Relaxed structures from a DFT study of the aqueous half-reaction [RuF2(OH)3(H2O)]⁻ + H⁺ + e⁻ ⇌ [RuF2(OH)2(H2O)2]⁻

They can include metastable forms and fragments. Learned potentials proposed many of the starting structures.

A dissolved species (2 F, 5 H, 4 O and 1 Ru atoms, charge -1, triplet), relaxed in B3LYP-D4 in a continuum of water:
12
pbc="F F F"
Ru 0.256 -0.219 0.139
F 0.126 -0.827 2.05
F 0.698 -2.064 -0.362
O 2.125 0.212 0.367
O 0.342 0.379 -1.712
O -1.796 -0.813 -0.219
O -0.382 1.497 0.738
H 2.363 0.02 1.29
H -0.369 2.141 0.011
H -2.222 -0.322 -0.943
H 1.238 0.698 -1.91
H -2.378 -0.703 0.552

A dissolved species (2 F, 5 H, 4 O and 1 Ru atoms, charge -1, triplet), relaxed in B3LYP-D4 in a continuum of water:
12
pbc="F F F"
Ru 0.252 -0.283 0.242
F 0.114 -0.985 2.121
F 0.597 -2.113 -0.376
O 2.142 0.012 0.54
O 0.279 0.4 -1.582
O -1.832 -0.77 -0.068
O -0.285 1.43 0.939
H 2.562 0.423 -0.234
H -0.339 2.088 0.227
H -2.278 -0.188 -0.707
H 1.158 0.722 -1.844
H -2.37 -0.736 0.741

A dissolved species (2 F, 5 H, 4 O and 1 Ru atoms, charge -1, triplet), relaxed in B3LYP-D4 in a continuum of water:
12
pbc="F F F"
Ru -0.325 -0.271 -0.153
F -1.755 0.829 -1.045
F -0.057 -1.242 -1.834
O -0.499 0.873 1.388
O 1.01 -1.35 0.77
O 1.155 1.098 -0.94
O -1.674 -1.532 0.419
H 0.792 1.978 -1.142
H -1.249 -2.21 0.971
H 1.893 -0.953 0.692
H -1.199 1.525 1.218
H 1.908 1.255 -0.344

A dissolved species (2 F, 5 H, 4 O and 1 Ru atoms, charge -1, triplet), relaxed in B3LYP-D4 in a continuum of water:
12
pbc="F F F"
Ru 0.024 -0.034 -0.166
F 0.841 1.597 0.476
F -0.895 -1.656 -0.675
O 1.172 -1.084 1.073
O 1.238 -0.159 -1.653
O -1.394 0.134 1.434
O -1.219 1.031 -1.289
H 2.01 -1.353 0.664
H 2.028 -0.673 -1.416
H -1.96 0.924 1.397
H -1.008 0.117 2.327
H -0.838 1.156 -2.172

A dissolved species (2 F, 3 H, 3 O and 1 Ru atoms, charge -1, singlet), relaxed in B3LYP-D4 in a continuum of water:
9
pbc="F F F"
Ru 0.045 0.089 -0.328
F -0.219 -0.442 1.609
F 0.309 0.62 -2.266
O 1.289 -1.276 -0.481
O 0.578 1.766 0.253
O -1.752 -0.259 -0.618
H 1.366 -1.735 0.379
H 0.542 1.792 1.23
H -2.159 -0.554 0.221

A dissolved species (2 F, 5 H, 4 O and 1 Ru atoms, charge -1, singlet), relaxed in B3LYP-D4 in a continuum of water:
12
pbc="F F F"
Ru -0.014 -0.105 0.445
F -1.022 -1.848 0.707
F 1.001 1.641 0.25
O 1.541 -0.991 -0.192
O 0.261 0.024 2.279
O -1.61 0.884 0.149
O -0.403 -0.348 -1.818
H -1.358 -0.4 -1.987
H -1.386 1.832 0.112
H -0.035 -1.191 -2.13
H 2.257 -0.336 -0.284
H 0.767 0.838 2.468

A dissolved species (2 F, 3 H, 3 O and 1 Ru atoms, charge -1, singlet), relaxed in B3LYP-D4 in a continuum of water:
9
pbc="F F F"
Ru 0.072 0.077 -0.046
F -1.328 -1.151 0.756
F 1.478 1.3 -0.847
O -0.947 0.14 -1.591
O -0.262 1.267 1.332
O 1.392 -1.21 0.14
H -0.916 0.865 1.938
H 2.228 -0.835 -0.201
H -1.717 -0.452 -1.48

A dissolved species (2 F, 5 H, 4 O and 1 Ru atoms, charge -1, singlet), relaxed in B3LYP-D4 in a continuum of water:
12
pbc="F F F"
Ru -0.109 -0.204 0.476
F -1.246 -1.852 0.802
F 1.039 1.451 0.229
O 1.397 -1.22 -0.079
O 0.131 -0.01 2.311
O -1.616 0.889 0.093
O -0.497 -0.574 -1.771
H 0.34 -0.635 -2.26
H -1.32 1.816 0.037
H -0.969 0.185 -2.153
H 2.162 -0.621 -0.159
H 0.689 0.776 2.474

A dissolved species with 12 outer waters (2 F, 29 H, 16 O and 1 Ru atoms, charge -1, triplet), relaxed in B3LYP-D4 in a continuum of water:
48
pbc="F F F"
Ru 0.429 -0.337 0.663
F 0.483 -0.234 2.703
F 0.407 -2.283 0.9
O 2.38 -0.309 0.55
O 0.376 -0.575 -1.284
O -1.651 -0.386 0.733
O 0.33 1.582 0.595
H 2.783 -0.265 1.443
H 1.151 1.979 0.228
H -2.139 -0.069 -0.09
H 1.241 -0.922 -1.589
H -2.081 0.086 1.5
O -1.628 -3.991 -2.643
H -1.46 -4.409 -3.501
H -1.632 -3.02 -2.828
O 2.793 2.103 -0.666
H 3.486 2.642 -0.257
H 2.874 1.203 -0.264
O -1.326 2.749 -1.298
H -0.865 2.391 -0.505
H -0.658 2.57 -1.996
O -2.825 0.99 2.714
H -2.232 1.788 2.713
H -3.709 1.308 2.478
O -2.948 0.527 -1.371
H -2.58 -0.06 -2.069
H -2.44 1.372 -1.452
O -0.939 2.919 2.58
H -0.43 2.481 1.851
H -1.22 3.772 2.217
O -1.553 -1.267 -2.947
H -0.796 -1.029 -2.334
H -1.275 -0.975 -3.829
O -1.558 -0.977 4.3
H -2.205 -0.353 3.918
H -0.759 -0.793 3.76
O 0.855 1.73 -2.761
H 0.609 0.902 -2.284
H 1.594 2.064 -2.218
O 3.067 -1.492 -1.765
H 3.025 -1.09 -0.862
H 3.54 -0.841 -2.304
O 3.06 -0.159 3.314
H 2.075 -0.142 3.276
H 3.317 0.738 3.573
O 0.637 -4.245 -0.988
H 0.552 -3.517 -0.339
H -0.155 -4.161 -1.565

A dissolved species with 12 outer waters (2 F, 29 H, 16 O and 1 Ru atoms, charge -1, triplet), relaxed in B3LYP-D4 in a continuum of water:
48
pbc="F F F"
Ru 0.17 -0.495 0.28
F 0.064 -0.814 2.257
F -0.211 -2.424 0.065
O 2.072 -0.908 0.27
O 0.194 -0.231 -1.657
O -1.887 -0.191 0.33
O 0.477 1.406 0.555
H 2.535 -0.559 1.068
H -0.018 1.92 -0.118
H -2.368 0.079 -0.509
H 1.11 -0.072 -1.963
H -2.206 0.404 1.07
O -2.697 -3.357 -0.075
H -3.284 -2.612 0.129
H -1.788 -2.986 0.03
O 3.093 0.313 -1.907
H 3.173 1.215 -1.549
H 2.856 -0.21 -1.099
O -1.696 -1.149 -3.402
H -1.962 -2.075 -3.195
H -0.946 -0.936 -2.795
O 3.002 2.35 0.276
H 2.062 2.042 0.36
H 2.98 3.297 0.48
O -2.687 1.349 2.352
H -3.366 1.989 2.088
H -1.897 1.892 2.593
O -0.881 2.273 -1.831
H -0.466 1.384 -1.968
H -0.452 2.865 -2.467
O 1.401 0.647 4.023
H 0.945 1.494 3.842
H 0.912 0.024 3.434
O -3.144 0.591 -1.874
H -2.586 1.387 -1.991
H -2.748 -0.06 -2.509
O -0.28 2.591 2.842
H -0.204 3.552 2.742
H 0.054 2.203 1.988
O -2.538 -3.729 -2.786
H -3.416 -3.903 -3.157
H -2.683 -3.638 -1.81
O 3.548 0.43 2.267
H 2.848 0.585 2.945
H 3.485 1.2 1.661
O 2.931 -3.375 -0.491
H 3.888 -3.274 -0.594
H 2.616 -2.482 -0.203
